Relaxed structures from a DFT study of an N dangling bond (backed by three Ga) near the interface of SiO2 on GaN(1-100)

They can include metastable forms and reference structures, such as a clean host or a free molecule. Learned potentials proposed many of the starting structures, and made any amorphous part.

A reaction's end (Ga80H5N80O70Si35, net moment 1 μB), relaxed in r2SCAN:
270
Lattice="12.7344 0 0 0 10.3688 0 -0.7418 0.9081 25.2844" pbc="T T T"
N 10.898 4.71 0.414
Ga 10.909 2.737 0.592
N 4.578 4.847 0.631
Ga 1.397 8.05 0.604
N 10.855 9.897 0.648
N 1.467 10.04 0.597
Ga 1.408 2.801 0.683
N 7.718 4.622 0.704
N 1.4 4.754 0.667
Ga 10.938 7.943 0.651
Ga 7.743 8.023 0.694
Ga 4.598 2.889 0.8
Ga 4.554 8.067 0.803
N 4.627 10.021 0.826
Ga 7.737 2.707 0.942
N 7.702 9.991 0.904
Ga 12.524 0.244 1.495
Ga 9.344 5.37 1.547
Ga 12.486 5.43 1.468
N 12.516 2.194 1.571
Ga 2.971 5.486 1.594
N 9.348 7.317 1.626
N 12.554 7.382 1.587
Ga 9.351 0.218 1.724
Ga 2.989 0.287 1.69
N 2.986 2.238 1.679
N 9.409 2.162 1.723
Ga 6.173 5.433 1.657
N 2.924 7.427 1.672
N 6.164 7.376 1.684
Ga 6.153 0.273 1.836
N 6.117 2.212 1.831
N 12.508 4.789 3.346
Ga 12.514 2.827 3.412
N 2.974 4.814 3.432
N 9.351 4.778 3.419
Ga 12.535 8.011 3.423
N 12.531 9.975 3.373
Ga 9.375 2.825 3.519
Ga 2.97 2.858 3.498
N 6.155 4.805 3.495
Ga 2.944 8.029 3.501
Ga 6.161 8.004 3.523
Ga 9.354 7.974 3.465
N 9.354 9.932 3.525
N 2.969 9.985 3.497
Ga 6.152 2.856 3.606
N 6.152 9.952 3.609
Ga 1.354 5.432 4.337
Ga 10.949 5.422 4.345
Ga 10.966 0.225 4.379
Ga 1.355 0.252 4.368
N 1.36 2.208 4.374
N 7.778 2.189 4.445
N 10.965 2.182 4.407
Ga 4.549 5.446 4.4
Ga 7.772 5.425 4.39
N 1.358 7.382 4.411
N 4.542 7.39 4.423
N 7.766 7.369 4.419
N 10.96 7.371 4.387
Ga 7.773 0.23 4.453
Ga 4.542 0.25 4.455
N 4.539 2.204 4.453
Ga 1.366 2.836 6.212
Ga 10.942 2.829 6.233
N 1.366 4.792 6.188
N 4.559 4.796 6.237
N 7.763 4.785 6.231
N 10.938 4.785 6.197
Ga 1.372 8.018 6.248
Ga 10.957 8.008 6.231
N 1.37 9.973 6.209
N 10.952 9.962 6.221
Ga 4.552 2.843 6.268
Ga 7.768 2.831 6.268
Ga 4.547 8.018 6.265
Ga 7.76 8.009 6.257
N 4.545 9.968 6.271
N 7.76 9.961 6.275
N 2.951 2.195 7.144
N 12.523 2.189 7.145
Ga 2.952 5.432 7.137
Ga 6.165 5.427 7.149
Ga 12.52 5.426 7.141
N 6.161 2.193 7.156
N 9.358 2.19 7.178
Ga 9.358 5.419 7.152
N -0.198 7.377 7.2
N 2.953 7.384 7.2
N 6.149 7.376 7.165
N 9.367 7.37 7.155
Ga -0.204 10.603 7.154
Ga 2.948 10.609 7.161
Ga 6.15 10.605 7.159
Ga 9.365 10.603 7.157
Ga -0.215 2.834 8.966
Ga 2.961 2.834 8.967
Ga 6.156 2.838 8.982
Ga 9.342 2.827 9.018
N -0.219 4.789 8.983
N 2.955 4.791 8.97
N 6.168 4.79 8.989
N 9.352 4.777 8.995
Ga 6.142 8.011 9.005
Ga 9.37 8.012 8.986
N -0.203 9.96 8.985
N 2.956 9.967 8.989
N 6.142 9.96 8.98
N 9.353 9.967 8.989
Ga -0.179 8.013 9.053
Ga 2.956 8.022 9.057
N 1.369 2.172 9.854
N 4.565 2.18 9.868
N 7.729 2.204 9.934
N 10.944 2.193 9.919
Ga 4.558 5.436 9.877
Ga 7.767 5.398 9.934
Ga 10.931 5.407 9.943
Ga 1.369 5.452 9.904
N 7.764 7.349 9.856
N 10.954 7.359 9.944
Ga 1.378 10.576 9.934
Ga 4.55 10.588 9.908
Ga 7.734 10.616 9.873
Ga 10.949 10.601 9.908
N 4.549 7.385 9.981
N 1.4 7.396 10.078
Ga 1.375 2.866 11.629
Ga 7.769 8.015 11.643
Ga 4.551 2.837 11.67
N 1.358 4.828 11.712
N 4.562 4.795 11.681
N 10.957 9.931 11.718
N 4.529 9.954 11.729
N 7.71 9.956 11.666
Ga 7.682 2.837 11.804
Ga 10.969 2.858 11.76
N 7.78 4.771 11.8
N 10.912 4.796 11.797
Ga 4.572 8.019 11.847
Ga 10.961 7.987 11.77
N 1.385 9.928 11.758
Ga 1.411 8.009 12.015
N 9.338 2.083 12.405
N 2.943 2.221 12.511
N -0.163 2.14 12.61
Ga 2.98 5.411 12.648
N 6.246 7.324 12.614
N 9.321 7.405 12.645
Ga 9.325 10.551 12.576
N 6.09 2.129 12.744
Ga 6.142 5.37 12.665
Ga -0.204 10.539 12.694
Ga 6.133 10.535 12.669
Ga 2.957 10.61 12.721
Ga -0.211 5.367 12.752
Ga 9.345 5.42 12.813
N -0.241 7.316 12.91
N 3.098 7.363 13.109
O 2.871 4.449 14.15
Si 0.03 2.756 14.244
Si 2.878 2.863 14.152
O 5.99 4.397 14.195
O 6.094 9.53 14.196
O 9.154 9.758 14.177
H 2.881 10.274 14.196
O -0.193 4.338 14.252
Si 6.371 7.957 14.261
Si 9.218 8.16 14.252
O -0.222 9.611 14.272
Si 5.739 2.828 14.354
H 9.172 2.28 14.529
Si 12.153 8.071 14.517
O 9.492 5.064 14.594
O 1.501 2.294 14.778
O 4.245 2.344 14.811
H 8.903 1.693 14.907
Si 3.628 7.471 14.893
O 7.829 7.588 14.893
O 10.607 7.754 14.945
O 5.208 7.07 14.952
O 11.665 1.915 15.065
O 6.57 2.144 15.523
O 3.677 8.908 15.687
O 0.169 7.375 15.759
O 2.85 6.435 15.853
Si 9.377 4.715 16.16
O 7.921 4.113 16.478
Si 11.372 2.297 16.603
O 10.43 3.579 16.623
Si 7.247 2.72 16.862
O 8.191 1.47 17.196
O 0.048 2.68 17.278
O 9.584 5.888 17.253
Si 3.895 9.159 17.292
O 10.742 1.043 17.399
Si 0.096 7.581 17.379
Si 2.786 6.407 17.486
O 0.397 9.16 17.577
O 2.794 10.29 17.669
O 1.244 6.581 17.942
O 3.633 7.702 17.972
O 5.291 9.626 17.996
O 6.327 3.045 18.133
Si 9.344 1.087 18.216
O 3.419 5.087 18.166
O 11.477 7.284 18.187
Si 1.435 9.975 18.495
Si 10.111 6.54 18.628
Si 0.437 2.485 18.83
O 9.045 10.031 18.836
O 0.809 0.944 19.104
O 1.653 3.444 19.135
O 8.939 7.516 19.157
O 9.409 2.257 19.337
O 4.16 2.806 19.41
Si 3.107 4.019 19.356
Si 5.748 2.573 19.555
Si 5.633 9.854 19.593
O 1.831 8.975 19.677
O 6.066 1.023 19.82
O 11.952 2.933 19.769
O 10.433 5.596 19.932
Si 8.553 8.903 19.862
O 6.936 8.983 20.054
Si 10.594 2.395 20.437
O 4.306 9.584 20.507
O 6.384 3.396 20.803
O 3.125 4.684 20.819
Si 2.921 8.779 20.833
O 3.336 7.242 20.917
O 10.88 0.906 20.961
O 8.166 5.324 21.165
O 5.486 5.818 21.228
O 9.416 9.089 21.241
Si 9.768 5.08 21.327
O 10.097 3.499 21.5
Si 3.888 5.889 21.533
Si 6.694 4.785 21.564
O 12.062 8.988 21.777
Si 10.712 9.906 21.802
O 2.069 9.161 22.143
O 10.353 5.773 22.707
Si 0.588 9.297 22.788
O 3.489 5.8 23.112
O 0.321 10.885 23.109
O 6.703 4.689 23.187
O 10.541 10.425 23.319
O 2.636 0.9 23.844
O 8.22 11.05 23.823
O 8.275 6.621 23.948
O 5.435 11.081 23.887
Si 9.882 6.475 24.101
O 5.635 6.838 24.135
O 0.556 8.436 24.153
Si 9.753 1.041 24.287
Si 1.1 1.298 24.257
Si 6.904 5.872 24.261
O 10.1 2.606 24.363
O 0.792 2.862 24.363
Si 4.043 6.635 24.369
O 10.45 7.934 24.369
Si 6.869 1.177 24.544
Si 4.037 1.312 24.5
O 4.085 2.908 24.541
O 3.477 8.115 24.518
H 7.053 8.739 24.47
O 6.964 2.749 24.664
H 0.69 6.002 24.985

A reaction's end (Ga80H5N80O70Si35, net moment 1 μB), relaxed in r2SCAN:
270
Lattice="12.7344 0 0 0 10.3688 0 -0.7418 0.9081 25.2844" pbc="T T T"
N 10.9 4.706 0.414
Ga 10.912 2.733 0.595
N 4.58 4.843 0.633
Ga 1.399 8.047 0.607
N 1.469 10.037 0.6
Ga 1.411 2.798 0.687
N 7.719 4.615 0.701
N 1.403 4.751 0.669
Ga 10.939 7.939 0.653
Ga 7.745 8.018 0.695
N 10.857 9.893 0.652
Ga 4.6 2.886 0.804
Ga 4.556 8.063 0.806
N 4.629 10.017 0.829
Ga 7.739 2.702 0.946
N 7.705 9.987 0.905
Ga 12.527 0.24 1.498
Ga 9.345 5.365 1.546
Ga 12.488 5.426 1.47
N 12.518 2.19 1.574
Ga 2.974 5.483 1.597
N 9.349 7.313 1.627
N 12.555 7.378 1.589
Ga 9.353 0.213 1.727
Ga 2.992 0.284 1.693
N 2.989 2.235 1.684
N 9.412 2.158 1.726
Ga 6.176 5.428 1.657
N 2.926 7.424 1.675
N 6.166 7.372 1.686
Ga 6.155 0.269 1.839
N 6.119 2.208 1.834
N 12.51 4.786 3.348
Ga 12.516 2.824 3.415
N 2.976 4.81 3.436
N 9.354 4.774 3.419
Ga 12.537 8.007 3.425
N 12.534 9.971 3.375
Ga 9.378 2.822 3.522
Ga 2.973 2.855 3.504
N 6.158 4.801 3.496
Ga 2.946 8.026 3.504
Ga 6.164 8 3.525
Ga 9.356 7.971 3.466
N 9.357 9.928 3.528
N 2.971 9.982 3.5
Ga 6.155 2.852 3.609
N 6.154 9.949 3.612
Ga 1.357 5.428 4.34
Ga 10.951 5.419 4.346
Ga 1.358 0.249 4.372
Ga 10.969 0.222 4.381
N 1.362 2.205 4.379
N 7.781 2.186 4.448
N 10.968 2.179 4.411
Ga 4.552 5.443 4.402
Ga 7.774 5.421 4.392
N 1.361 7.379 4.414
N 4.545 7.387 4.425
N 7.769 7.365 4.422
N 10.963 7.368 4.389
Ga 4.545 0.247 4.459
Ga 7.776 0.227 4.455
N 4.542 2.201 4.458
Ga 1.368 2.833 6.218
Ga 10.946 2.827 6.236
N 1.368 4.789 6.191
N 4.563 4.793 6.24
N 7.766 4.782 6.233
N 10.941 4.783 6.199
Ga 10.96 8.006 6.234
N 1.373 9.971 6.213
N 10.956 9.959 6.223
Ga 4.556 2.84 6.274
Ga 7.771 2.829 6.271
Ga 1.375 8.016 6.251
Ga 4.55 8.015 6.268
Ga 7.763 8.007 6.26
N 4.549 9.965 6.275
N 7.763 9.958 6.278
N 2.954 2.192 7.147
Ga 2.955 5.429 7.139
Ga 12.522 5.423 7.146
N -0.209 2.187 7.153
N 6.166 2.192 7.163
N 9.362 2.188 7.182
Ga 6.169 5.424 7.152
Ga 9.361 5.417 7.154
N -0.195 7.375 7.203
N 2.956 7.381 7.203
N 6.152 7.374 7.168
N 9.37 7.369 7.157
Ga -0.201 10.601 7.157
Ga 2.951 10.606 7.164
Ga 6.154 10.604 7.163
Ga 9.368 10.601 7.158
Ga -0.219 2.83 8.978
Ga 2.964 2.832 8.97
Ga 6.168 2.835 8.991
Ga 9.347 2.827 9.021
N -0.217 4.787 8.989
N 2.958 4.789 8.972
N 6.173 4.788 8.992
N 9.357 4.778 8.996
Ga 6.146 8.01 9.007
Ga 9.374 8.01 8.987
N -0.2 9.959 8.989
N 2.959 9.965 8.992
N 6.147 9.959 8.984
N 9.357 9.966 8.99
Ga -0.176 8.011 9.057
Ga 2.959 8.02 9.059
N 1.372 2.171 9.859
N 4.569 2.179 9.867
N 7.742 2.204 9.948
N 10.94 2.193 9.935
Ga 1.372 5.449 9.908
Ga 4.562 5.434 9.877
Ga 7.772 5.399 9.936
Ga 10.933 5.406 9.949
N 7.768 7.351 9.859
N 10.957 7.36 9.95
Ga 1.382 10.575 9.938
Ga 4.553 10.587 9.91
Ga 7.74 10.617 9.873
Ga 10.951 10.602 9.908
N 4.553 7.384 9.982
N 1.403 7.394 10.081
Ga 1.378 2.863 11.636
Ga 7.775 8.023 11.645
Ga 4.556 2.837 11.668
N 1.362 4.826 11.717
N 4.565 4.795 11.681
N 10.954 9.943 11.722
N 4.533 9.952 11.731
N 7.722 9.968 11.671
Ga 7.714 2.826 11.81
Ga 10.948 2.842 11.77
N 7.788 4.767 11.797
N 10.911 4.789 11.801
Ga 4.576 8.017 11.849
Ga 10.961 7.995 11.772
N 1.387 9.927 11.762
Ga 1.414 8.007 12.018
N 2.95 2.22 12.518
N -0.161 2.141 12.613
N 9.344 2.138 12.614
N 6.252 7.325 12.613
N 9.325 7.407 12.649
Ga 9.329 10.573 12.581
N 6.096 2.131 12.731
Ga 2.985 5.407 12.652
Ga 6.15 5.369 12.657
Ga -0.201 10.54 12.696
Ga 6.137 10.537 12.669
Ga 2.962 10.608 12.723
Ga -0.211 5.363 12.751
Ga 9.345 5.425 12.812
N -0.24 7.316 12.911
N 3.102 7.361 13.112
H 9.363 2.386 13.612
Si 0.036 2.757 14.245
Si 2.891 2.859 14.16
O 2.884 4.446 14.155
O 5.998 4.4 14.191
O 6.099 9.53 14.195
O 9.166 9.758 14.178
H 2.886 10.274 14.199
Si 5.755 2.829 14.337
O -0.189 4.339 14.256
Si 6.375 7.957 14.26
Si 9.222 8.162 14.255
O -0.228 9.611 14.274
Si 12.153 8.069 14.518
O 9.463 5.027 14.591
O 1.506 2.295 14.784
O 4.266 2.347 14.819
Si 3.633 7.468 14.894
O 7.833 7.588 14.894
O 10.608 7.741 14.946
O 5.213 7.069 14.952
H 9.076 1.618 15.147
O 11.652 1.923 15.057
O 6.638 2.142 15.47
O 3.681 8.906 15.688
O 0.172 7.378 15.761
O 2.854 6.433 15.856
Si 9.366 4.709 16.166
O 7.917 4.108 16.521
Si 11.359 2.29 16.599
O 10.422 3.575 16.626
Si 7.234 2.707 16.856
O 8.15 1.45 17.239
O 9.587 5.892 17.245
O 0.036 2.663 17.276
Si 3.897 9.157 17.294
O 10.719 1.038 17.388
Si 0.097 7.583 17.382
Si 2.788 6.407 17.489
O 0.395 9.164 17.582
O 2.796 10.288 17.668
O 1.245 6.584 17.944
O 3.636 7.701 17.975
O 5.293 9.624 17.997
O 6.252 3.018 18.084
Si 9.334 1.079 18.228
O 3.419 5.087 18.172
O 11.477 7.284 18.189
Si 1.438 9.976 18.497
Si 10.111 6.538 18.626
Si 0.431 2.483 18.829
O 9.06 10.019 18.848
O 0.818 0.948 19.108
O 1.635 3.46 19.123
O 8.937 7.508 19.16
O 9.407 2.252 19.342
O 4.133 2.797 19.427
Si 3.093 4.021 19.359
Si 5.724 2.569 19.536
Si 5.634 9.854 19.594
O 1.833 8.977 19.679
O 6.06 1.026 19.818
O 11.946 2.925 19.77
O 10.433 5.589 19.927
Si 8.555 8.894 19.871
O 6.938 8.986 20.057
Si 10.591 2.39 20.443
O 4.308 9.582 20.509
O 6.386 3.41 20.761
O 3.111 4.686 20.822
Si 2.922 8.78 20.835
O 3.332 7.242 20.92
O 10.875 0.901 20.968
O 8.165 5.327 21.161
O 5.479 5.817 21.225
O 9.417 9.078 21.25
Si 9.767 5.079 21.325
O 10.094 3.498 21.502
Si 3.882 5.888 21.535
Si 6.691 4.785 21.55
O 12.064 8.985 21.78
Si 10.712 9.9 21.808
O 2.071 9.162 22.145
O 10.354 5.773 22.703
Si 0.59 9.296 22.791
O 3.485 5.797 23.114
O 0.322 10.884 23.112
O 6.7 4.679 23.174
O 10.543 10.419 23.325
O 2.638 0.898 23.847
O 8.222 11.047 23.825
O 8.275 6.608 23.943
O 5.437 11.079 23.889
Si 9.882 6.47 24.099
O 5.636 6.826 24.131
O 0.558 8.434 24.155
Si 9.755 1.037 24.291
Si 1.103 1.295 24.261
Si 6.903 5.858 24.254
O 10.104 2.602 24.366
O 0.795 2.859 24.366
Si 4.044 6.63 24.37
O 10.446 7.93 24.369
Si 6.871 1.175 24.547
Si 4.04 1.309 24.503
O 4.087 2.905 24.545
O 3.482 8.111 24.52
H 7.054 8.732 24.471
O 6.967 2.747 24.666
H 0.693 5.998 24.988

A reaction's end (Ga80H5N80O70Si35, net moment 1 μB), relaxed in r2SCAN:
270
Lattice="12.7344 0 0 0 10.3688 0 -0.7418 0.9081 25.2844" pbc="T T T"
N 10.899 4.717 0.407
Ga 10.911 2.744 0.588
N 4.578 4.854 0.623
Ga 10.938 7.95 0.646
Ga 1.397 8.056 0.601
N 10.857 9.904 0.643
N 1.469 10.046 0.594
Ga 1.41 2.808 0.681
N 7.718 4.623 0.692
N 1.401 4.761 0.663
Ga 7.744 8.029 0.688
Ga 4.599 2.896 0.798
Ga 4.555 8.073 0.8
N 4.628 10.027 0.823
Ga 7.738 2.712 0.941
N 7.704 9.998 0.898
Ga 12.526 0.25 1.491
Ga 9.343 5.375 1.538
Ga 12.487 5.436 1.464
N 12.517 2.2 1.568
Ga 6.175 5.438 1.648
Ga 2.973 5.492 1.59
N 9.347 7.323 1.621
N 12.553 7.388 1.583
Ga 9.352 0.224 1.72
Ga 2.991 0.294 1.688
N 2.987 2.245 1.679
N 9.412 2.168 1.72
N 2.925 7.434 1.668
N 6.166 7.382 1.679
Ga 6.154 0.279 1.833
N 6.117 2.218 1.828
N 12.509 4.796 3.342
Ga 12.515 2.834 3.409
N 2.976 4.82 3.429
N 9.353 4.785 3.412
Ga 12.536 8.017 3.419
N 12.533 9.981 3.369
Ga 9.377 2.832 3.516
Ga 2.972 2.865 3.498
N 6.157 4.812 3.489
Ga 2.945 8.035 3.497
Ga 6.163 8.009 3.518
Ga 9.355 7.981 3.46
N 9.356 9.938 3.521
N 2.971 9.992 3.495
Ga 6.154 2.863 3.603
N 6.153 9.958 3.606
Ga 1.356 5.438 4.334
Ga 10.95 5.428 4.34
Ga 7.775 0.237 4.449
Ga 10.968 0.232 4.375
Ga 1.357 0.259 4.366
N 1.361 2.215 4.374
N 7.78 2.196 4.442
N 10.967 2.189 4.405
Ga 7.774 5.431 4.385
Ga 4.551 5.452 4.396
N 1.359 7.389 4.408
N 4.544 7.397 4.419
N 7.768 7.375 4.415
N 10.962 7.378 4.383
Ga 4.544 0.257 4.453
N 4.541 2.211 4.453
Ga 1.366 2.843 6.213
Ga 10.945 2.837 6.231
N 1.367 4.799 6.185
N 4.562 4.803 6.233
N 7.766 4.792 6.226
N 10.941 4.793 6.193
Ga 1.374 8.025 6.244
Ga 10.96 8.016 6.227
N 1.371 9.981 6.207
N 10.955 9.969 6.218
Ga 4.556 2.849 6.269
Ga 7.771 2.838 6.266
Ga 4.55 8.025 6.261
Ga 7.762 8.017 6.253
N 4.549 9.975 6.269
N 7.763 9.968 6.272
N 2.953 2.202 7.141
Ga 2.954 5.439 7.132
Ga 6.168 5.434 7.146
Ga 9.361 5.427 7.147
Ga 12.521 5.433 7.141
N 6.166 2.202 7.159
N 9.361 2.198 7.177
N 12.523 2.197 7.151
N -0.195 7.385 7.197
N 2.955 7.391 7.195
N 6.151 7.384 7.161
N 9.37 7.378 7.15
Ga -0.203 10.611 7.153
Ga 2.95 10.616 7.157
Ga 6.154 10.613 7.157
Ga 9.368 10.611 7.152
Ga -0.221 2.84 8.977
Ga 2.962 2.841 8.963
Ga 6.169 2.844 8.988
Ga 9.347 2.838 9.017
N -0.217 4.796 8.984
N 2.956 4.799 8.965
N 6.173 4.797 8.986
N 9.357 4.788 8.99
Ga 6.146 8.02 9.001
Ga 9.375 8.02 8.981
N -0.202 9.969 8.986
N 2.958 9.974 8.986
N 6.148 9.97 8.98
N 9.357 9.975 8.984
Ga -0.176 8.021 9.05
Ga 2.958 8.029 9.052
N 1.372 2.18 9.856
N 4.568 2.188 9.859
N 7.745 2.214 9.947
N 10.937 2.203 9.937
Ga 4.56 5.444 9.87
Ga 7.772 5.409 9.929
Ga 10.934 5.415 9.944
Ga 1.372 5.458 9.903
N 7.768 7.361 9.852
N 10.957 7.37 9.943
Ga 1.381 10.585 9.933
Ga 4.553 10.597 9.903
Ga 7.742 10.627 9.869
Ga 10.949 10.612 9.906
N 4.551 7.393 9.973
N 1.403 7.403 10.075
Ga 1.379 2.872 11.634
Ga 7.777 8.034 11.637
Ga 4.554 2.847 11.659
N 1.363 4.835 11.713
N 4.563 4.804 11.673
N 4.533 9.961 11.724
N 7.725 9.98 11.668
N 10.951 9.956 11.721
Ga 7.717 2.834 11.809
Ga 10.944 2.85 11.775
N 7.79 4.776 11.79
N 10.911 4.797 11.797
Ga 4.575 8.026 11.839
Ga 10.963 8.007 11.764
N 1.387 9.936 11.756
Ga 1.415 8.015 12.011
N 2.952 2.229 12.516
N -0.161 2.149 12.611
N 9.34 2.148 12.641
Ga 6.149 5.377 12.646
N 6.25 7.333 12.599
N 9.328 7.42 12.637
Ga 9.328 10.582 12.592
N 6.092 2.139 12.715
Ga -0.212 5.371 12.747
Ga 2.986 5.416 12.65
Ga -0.2 10.549 12.691
Ga 6.137 10.545 12.661
Ga 2.962 10.617 12.717
Ga 9.346 5.44 12.803
N -0.239 7.325 12.903
N 3.102 7.371 13.106
H 9.368 2.424 13.625
Si 0.038 2.764 14.243
Si 2.897 2.866 14.16
O 5.997 4.407 14.178
O 2.889 4.453 14.154
Si 6.376 7.959 14.247
Si 9.223 8.172 14.246
O 6.104 9.533 14.184
O 9.16 9.768 14.187
H 2.886 10.282 14.193
Si 5.762 2.835 14.322
O -0.186 4.346 14.252
O -0.227 9.619 14.268
Si 12.154 8.077 14.51
O 9.472 5.033 14.579
O 1.51 2.303 14.781
O 4.276 2.355 14.817
O 5.213 7.074 14.941
Si 3.635 7.482 14.888
O 7.835 7.569 14.863
O 10.61 7.747 14.936
O 11.65 1.932 15.055
O 6.678 2.143 15.423
O 3.693 8.921 15.681
O 0.174 7.386 15.752
O 2.855 6.452 15.852
Si 9.359 4.721 16.154
O 7.9 4.137 16.498
Si 11.372 2.31 16.599
O 10.388 3.558 16.604
Si 7.273 2.702 16.814
H 7.543 9.16 16.827
O 8.255 1.484 17.142
O 9.597 5.894 17.239
O 0.041 2.737 17.263
Si 3.894 9.18 17.287
O 10.785 1.051 17.421
Si 0.1 7.598 17.372
Si 2.789 6.427 17.485
O 0.396 9.178 17.568
O 2.788 10.311 17.645
O 1.247 6.602 17.94
O 3.633 7.725 17.97
O 5.277 9.659 18.008
O 6.296 2.955 18.058
Si 9.368 1.1 18.206
O 3.425 5.109 18.166
O 11.479 7.301 18.177
Si 1.432 10.003 18.478
Si 10.114 6.555 18.615
Si 0.432 2.52 18.815
O 9.05 10.056 18.841
O 0.806 0.978 19.071
O 1.645 3.479 19.129
O 8.942 7.534 19.137
O 9.409 2.275 19.322
Si 3.11 4.031 19.345
O 4.152 2.808 19.373
Si 5.739 2.572 19.515
Si 5.629 9.866 19.606
O 1.83 9.017 19.671
O 11.947 2.953 19.761
O 6.053 1.034 19.853
O 10.434 5.614 19.921
Si 8.555 8.916 19.853
O 6.939 8.994 20.047
Si 10.59 2.413 20.427
O 4.309 9.573 20.522
O 6.384 3.449 20.724
O 3.152 4.673 20.818
Si 2.912 8.783 20.826
O 3.3 7.236 20.887
O 10.876 0.923 20.953
O 8.167 5.355 21.151
O 5.485 5.858 21.218
O 9.418 9.098 21.232
Si 9.767 5.1 21.316
O 10.088 3.517 21.488
Si 6.691 4.813 21.532
Si 3.885 5.904 21.52
O 12.06 9 21.769
Si 10.711 9.921 21.794
O 2.065 9.155 22.142
O 10.357 5.787 22.696
Si 0.585 9.302 22.785
O 3.484 5.819 23.099
O 0.323 10.891 23.106
O 6.696 4.691 23.156
O 10.541 10.437 23.311
O 2.637 0.905 23.839
O 8.22 11.06 23.818
O 8.274 6.614 23.935
O 5.436 11.09 23.883
Si 9.881 6.482 24.092
O 5.635 6.836 24.125
O 0.549 8.442 24.15
Si 6.902 5.864 24.243
Si 9.754 1.05 24.282
Si 1.103 1.303 24.254
O 10.101 2.615 24.359
O 0.795 2.867 24.36
Si 4.043 6.643 24.361
O 10.44 7.944 24.362
Si 6.87 1.187 24.54
Si 4.038 1.318 24.496
O 4.083 2.914 24.538
O 3.482 8.124 24.513
H 7.054 8.742 24.464
O 6.964 2.76 24.659
H 0.692 6.008 24.981
